Relaxed crystal structures

ScSb (Fm-3m), relaxed in r2SCAN:
{"group": "Fm-3m", "cell": {"a": 5.882}, "sites": [["Sc", "4a", 0, 0, 0], ["Sb", "4b", 0.5, 0.5, 0.5]]}

Sc2OsB2 (Immm), relaxed in r2SCAN:
{"group": "Immm", "cell": {"a": 7.981, "b": 4.991, "c": 3.214}, "sites": [["Sc", "4f", 0.2169, 0.5, 0], ["Os", "2a", 0, 0, 0], ["B", "4h", 0, 0.3232, 0.5]]}

Sc2MgRu (Fm-3m), relaxed in r2SCAN:
{"group": "Fm-3m", "cell": {"a": 6.684}, "sites": [["Sc", "8c", 0.25, 0.25, 0.25], ["Mg", "4a", 0, 0, 0], ["Ru", "4b", 0.5, 0.5, 0.5]]}

Sc2MgRu (P4/mmm), relaxed in r2SCAN:
{"group": "P4/mmm", "cell": {"a": 3.245, "c": 7.689}, "sites": [["Sc", "2h", 0.5, 0.5, 0.1972], ["Mg", "1b", 0, 0, 0.5], ["Ru", "1a", 0, 0, 0]]}

Sc2MgOs (P4/mmm), relaxed in r2SCAN:
{"group": "P4/mmm", "cell": {"a": 3.249, "c": 7.697}, "sites": [["Sc", "2h", 0.5, 0.5, 0.1977], ["Mg", "1b", 0, 0, 0.5], ["Os", "1a", 0, 0, 0]]}

Sc2RuBe (P4/mmm), relaxed in PBEsol:
{"group": "P4/mmm", "cell": {"a": 3.207, "c": 6.168}, "sites": [["Sc", "2h", 0.5, 0.5, 0.246], ["Be", "1b", 0, 0, 0.5], ["Ru", "1a", 0, 0, 0]]}

LiSc2Ir (P4/mmm), relaxed in PBEsol:
{"group": "P4/mmm", "cell": {"a": 3.192, "c": 7.426}, "sites": [["Sc", "2h", 0.5, 0.5, 0.2116], ["Li", "1b", 0, 0, 0.5], ["Ir", "1a", 0, 0, 0]]}

Sc2TcAl (P4/mmm), relaxed in PBEsol:
{"group": "P4/mmm", "cell": {"a": 3.322, "c": 6.433}, "sites": [["Sc", "2h", 0.5, 0.5, 0.2277], ["Al", "1b", 0, 0, 0.5], ["Tc", "1a", 0, 0, 0]]}

Sc2MgFe (P4/mmm), relaxed in r2SCAN:
{"group": "P4/mmm", "cell": {"a": 3.234, "c": 7.686}, "sites": [["Sc", "2h", 0.5, 0.5, 0.198], ["Mg", "1b", 0, 0, 0.5], ["Fe", "1a", 0, 0, 0]]}

LiSc4Ru2Al (P4/mmm), relaxed in r2SCAN:
{"group": "P4/mmm", "cell": {"a": 4.64, "c": 6.781}, "sites": [["Sc", "4i", 0, 0.5, 0.2226], ["Li", "1b", 0, 0, 0.5], ["Al", "1d", 0.5, 0.5, 0.5], ["Ru", "1a", 0, 0, 0], ["Ru", "1c", 0.5, 0.5, 0]]}
